Relaxed crystal structures

Fe7O10 (Cm), relaxed in r2SCAN+U:
{"group": "Cm", "cell": {"a": 20.449, "b": 3.069, "c": 5.988, "beta": 98.47}, "sites": [["Fe", "2a", 0.552, 0, 0.7775], ["Fe", "2a", 0.4462, 0, 0.2266], ["Fe", "2a", 0.099, 0, 0.2765], ["Fe", "2a", 0.9024, 0, 0.6999], ["Fe", "2a", 0.2968, 0, 0.937], ["Fe", "2a", 0.6957, 0, 0.6262], ["Fe", "2a", 0.2915, 0, 0.3704], ["O", "2a", -0.0022, 0, 0.748], ["O", "2a", -0.0005, 0, 0.2547], ["O", "2a", 0.5956, 0, 0.0705], ["O", "2a", 0.3981, 0, 0.9289], ["O", "2a", 0.5992, 0, 0.5303], ["O", "2a", 0.3964, 0, 0.4708], ["O", "2a", 0.1966, 0, 0.3912], ["O", "2a", 0.8021, 0, 0.6606], ["O", "2a", 0.2055, 0, 0.8307], ["O", "2a", 0.806, 0, 0.1488]]}

FeO2 (C2/m), relaxed in r2SCAN+U:
{"group": "C2/m", "cell": {"a": 5.35, "b": 2.798, "c": 4.642, "beta": 86.77}, "sites": [["Fe", "2a", 0, 0, 0], ["O", "4i", 0.3469, 0, 0.2066]]}
